Relaxed surfaces of ZrSrW2N6 (C2/c)

Miller indices refer to the conventional cell with roughly a = 10.8 Å, b = 9.6 Å, c = 6.1 Å, beta = 108.5°. A slab's termination, or an adsorbate's site, needn't be the most stable one. Unless it was free, the lattice is the bulk crystal's, which may come from another functional.

A (110) slab (24 N, 4 Sr, 8 W and 4 Zr atoms), relaxed in r2SCAN:
40
Lattice="5.9976 0 0 1.5415 7.0072 0 0 0 29.1922" pbc="T T F"
N 0.787 0.883 7.718
N 0.931 4.054 8.121
Zr 1.402 6.139 8.446
W 1.018 2.331 8.79
N 5.608 6.665 9.126
N 2.643 2.249 9.794
Sr 4.551 4.516 9.86
N 5.637 2.195 10.109
W 4.066 1.129 10.238
N 2.349 6.015 10.296
N 3.784 0.636 11.957
N 6.368 4.457 12.015
W 1.986 5.44 11.975
Sr 1.479 2.002 12.307
N 3.385 4.217 12.257
N 1.974 6.798 13.232
W 4.98 4.254 13.279
Zr 4.485 0.59 13.967
N 5.252 2.624 13.98
N 4.992 5.65 14.512
N 2.547 1.357 14.68
N 2.287 4.383 15.213
Zr 3.054 6.417 15.225
W 2.559 2.754 15.913
N 5.566 0.209 15.96
N 4.154 2.79 16.935
Sr 6.06 5.005 16.885
W 5.553 1.567 17.217
N 1.171 2.55 17.177
N 3.755 6.371 17.235
N 5.19 0.992 18.896
W 3.473 5.878 18.954
N 1.902 4.812 19.083
Sr 2.988 2.492 19.333
N 4.896 4.758 19.399
N 1.931 0.342 20.066
W 6.521 4.676 20.403
Zr 6.137 0.868 20.746
N 6.609 2.953 21.071
N 6.753 6.124 21.475

A (110) slab (24 N, 4 Sr, 8 W and 4 Zr atoms), relaxed in r2SCAN with the first 22 atoms held:
40
Lattice="5.9976 0 0 1.5415 7.0072 0 0 0 31.0546" pbc="T T F"
N 4.978 5.653 11.928
N 2.561 1.354 12.13
Zr 3.041 6.426 12.642
N 2.339 4.371 12.691
N 5.56 0.174 13.376
W 2.59 2.729 13.387
Sr 6.04 4.941 14.209
N 4.171 2.712 14.424
N 1.172 2.537 14.608
W 5.588 1.503 14.681
N 3.743 6.487 14.697
N 5.338 0.896 16.358
N 1.911 4.846 16.447
W 3.492 5.881 16.373
N 4.91 4.672 16.631
Sr 3.041 2.443 16.845
N 1.979 0.203 17.679
W 6.491 4.654 17.668
Zr 6.04 0.957 18.413
N 0.744 3.013 18.363
N 6.52 6.029 18.925
N 4.103 1.731 19.127
N 2.247 6.861 8.143
N 6.307 4.629 9.345
W 1.95 5.676 9.373
N 3.339 4.39 9.536
Sr 1.257 2.011 9.645
W 4.908 4.321 10.516
N 1.902 6.842 10.859
N 5.113 2.567 11.046
Zr 4.566 0.561 11.638
Zr 4.515 6.823 19.417
N 3.968 4.816 20.009
N 1.181 0.541 20.196
W 4.173 3.063 20.539
Sr 1.826 5.372 21.41
N 5.741 2.993 21.519
W 1.133 1.707 21.682
N 2.773 2.754 21.709
N 0.836 0.523 22.912

A (22-1) slab (48 N, 8 Sr, 16 W and 8 Zr atoms), relaxed in r2SCAN:
80
Lattice="7.1747 0 0 -1.8784 12.4439 0 0 0 28.205" pbc="T T F"
N 0.834 2.821 7.772
N 4.478 4.538 8.015
N 2.847 0.59 8.264
Sr 1.718 5.162 8.372
N 1.72 9.31 8.44
N -0.518 6.636 8.489
N 4.867 9.472 8.821
W 1.418 11.317 8.918
W 1.55 1.851 9.01
W 5.113 5.713 9.142
Zr -0.336 8.542 9.101
Sr 5.016 2.358 9.335
N 3.535 6.92 9.387
W 3.289 8.728 9.429
Zr 5.051 11.438 9.833
N 0.096 1.013 9.925
N -0.045 10.813 9.86
N 2.901 11.586 9.887
N 2.343 3.234 10.095
N 5.584 4.642 10.606
N -0.501 8.081 11.102
N 3.101 9.073 11.303
N 1.46 5.802 11.583
W 1.965 3.996 11.789
N 5.184 11.304 11.87
N 2.369 0.806 12.052
N 5.299 1.803 12.051
Zr 0.231 1.094 12.245
Sr 0.34 10.374 12.297
W 0.142 6.922 12.353
Zr 5.602 3.967 12.55
W 3.793 10.288 12.574
N 0.566 3.134 12.698
N 3.458 4.128 12.781
Sr 3.559 6.888 12.845
W 3.927 0.895 12.929
N 2.516 11.515 13.231
N 6.008 6.016 13.267
N 1.018 8.103 13.545
N 4.393 9.236 13.9
N 0.205 0.451 14.305
N 3.579 1.585 14.66
N 5.764 3.672 14.938
N 0.203 10.617 14.974
W 0.67 8.792 15.276
Sr 1.038 2.799 15.36
N 1.14 5.559 15.424
N 4.031 6.554 15.507
W -1.074 11.843 15.631
Zr 6.17 5.72 15.655
W 4.456 2.765 15.852
Sr 2.379 11.757 15.908
Zr 4.366 8.594 15.96
N -0.701 7.885 16.154
N 2.228 8.882 16.153
N 4.71 10.827 16.335
W 2.632 5.692 16.416
N 3.137 3.886 16.622
N 1.496 0.615 16.902
N 5.098 1.606 17.103
N 6.188 5.046 17.599
N 2.255 6.453 18.11
N 4.501 8.674 18.28
N -0.182 10.546 18.318
N 2.764 11.319 18.345
Zr 4.843 10.693 18.372
W 1.309 0.959 18.776
N 1.062 2.768 18.818
Sr -0.419 7.329 18.87
Zr 4.933 1.145 19.104
W -0.516 3.975 19.063
W 3.047 7.837 19.195
W 1.301 10.815 19.287
N 6.905 0.215 19.384
N 5.115 3.052 19.716
N 2.877 0.377 19.765
Sr 2.88 4.526 19.833
N 1.75 9.097 19.941
N 0.12 5.15 20.19
N 3.764 6.867 20.433

A (010) slab (36 N, 6 Sr, 12 W and 6 Zr atoms), relaxed in r2SCAN:
60
Lattice="5.9976 0 0 -2.9145 10.1723 0 0 0 30.0907" pbc="T T F"
N 2.106 3.493 7.785
N 3.976 6.679 7.785
Sr 0.042 5.086 8.377
W 2.575 2.888 9.33
W 3.507 7.284 9.33
N 2.69 0.987 9.394
N -2.606 9.185 9.394
Zr 4.498 0 9.765
N 4.295 3.607 9.902
N 1.787 6.565 9.902
N 1.216 3.627 10.455
N -1.132 6.545 10.455
Zr 1.499 0 10.992
N 5.551 1.09 11.133
W -0.406 2.989 11.106
W 0.49 7.183 11.106
N 0.531 9.082 11.133
Sr 3.041 5.086 12.021
N 2.194 1.431 12.524
N -2.11 8.742 12.524
N -0.748 3.719 12.71
N 0.832 6.453 12.71
Sr 4.498 0 13.3
W 1.938 2.16 14.144
W -1.854 8.013 14.144
N 1.967 4.022 14.185
Zr 0.042 5.086 14.206
N 4.115 6.15 14.185
N 0.341 1.47 14.89
N -0.257 8.702 14.89
N 3.34 1.47 15.2
N 2.742 8.702 15.2
W 4.937 2.16 15.947
N -1.032 4.022 15.906
Zr 3.041 5.086 15.884
N 1.116 6.15 15.906
W 1.145 8.013 15.947
Sr 1.499 0 16.791
N 2.251 3.719 17.381
N 3.831 6.453 17.381
N 5.193 1.431 17.567
N 0.889 8.742 17.567
Sr 0.042 5.086 18.069
N 2.552 1.09 18.958
W 2.593 2.989 18.985
W 3.489 7.183 18.985
N -2.468 9.082 18.958
Zr 4.498 0 19.099
N 4.215 3.627 19.635
N 1.867 6.545 19.635
N 1.297 3.607 20.189
N -1.212 6.565 20.189
Zr 1.499 0 20.326
N 5.689 0.987 20.697
N 0.393 9.185 20.697
W -0.424 2.888 20.761
W 0.508 7.284 20.761
Sr 3.041 5.086 21.714
N -0.893 3.493 22.306
N 0.978 6.679 22.306

A (100) slab (36 N, 6 Sr, 12 W and 6 Zr atoms), relaxed in r2SCAN with the first 26 atoms held:
60
Lattice="5.9976 0 0 0 9.6398 0 0 0 30.2529" pbc="T T F"
N 2.561 0.858 12.381
N 5.56 8.782 12.381
N 5.2 2.294 12.786
N 3.369 4.693 12.799
N 0.37 4.947 12.799
N 2.202 7.345 12.786
W 4.95 3.928 13.499
W 1.951 5.712 13.499
W 2.59 0.892 14.243
W 5.588 8.748 14.243
N 4.171 0.127 14.944
N 1.172 9.513 14.944
N 2.339 2.525 14.956
N 5.338 7.114 14.956
N 4.978 3.962 15.362
N 1.979 5.678 15.362
Sr 0.042 1.816 16.414
Zr 3.041 3.975 16.414
Zr 0.042 5.665 16.414
Sr 3.041 7.824 16.414
N 1.104 3.962 17.467
N 4.103 5.678 17.467
N 1.911 0.127 17.885
N 3.743 2.525 17.872
N 0.744 7.114 17.872
N 4.91 9.513 17.885
N 1.718 0.51 7.597
N 4.717 9.129 7.597
N 5.156 2.407 7.791
N 2.158 7.232 7.791
W 5.949 0.764 8.189
W 2.95 8.876 8.189
W 4.325 3.706 8.9
W 1.326 5.933 8.9
N 2.574 4.537 9.003
N 5.573 5.103 9.003
N 0.2 0.588 10.034
N 3.198 9.051 10.034
N 4.175 2.773 10.403
N 1.177 6.866 10.403
Sr 1.584 3.073 11.178
Sr 4.583 6.567 11.178
Zr 4.491 0.861 11.35
Zr 1.492 8.779 11.35
W 3.483 0.899 18.564
W 0.484 8.74 18.564
W 1.243 3.947 19.35
W 4.242 5.693 19.35
N 0.937 2.35 20.071
N 2.852 4.658 20.132
N 5.851 4.982 20.132
N 3.935 7.29 20.071
N 3.459 0.98 20.406
N 0.46 8.66 20.406
Sr 4.743 2.882 21.307
Sr 1.744 6.758 21.307
Zr 1.403 0.537 21.505
Zr 4.401 9.102 21.505
N 5.626 0.838 22.395
N 2.627 8.801 22.395
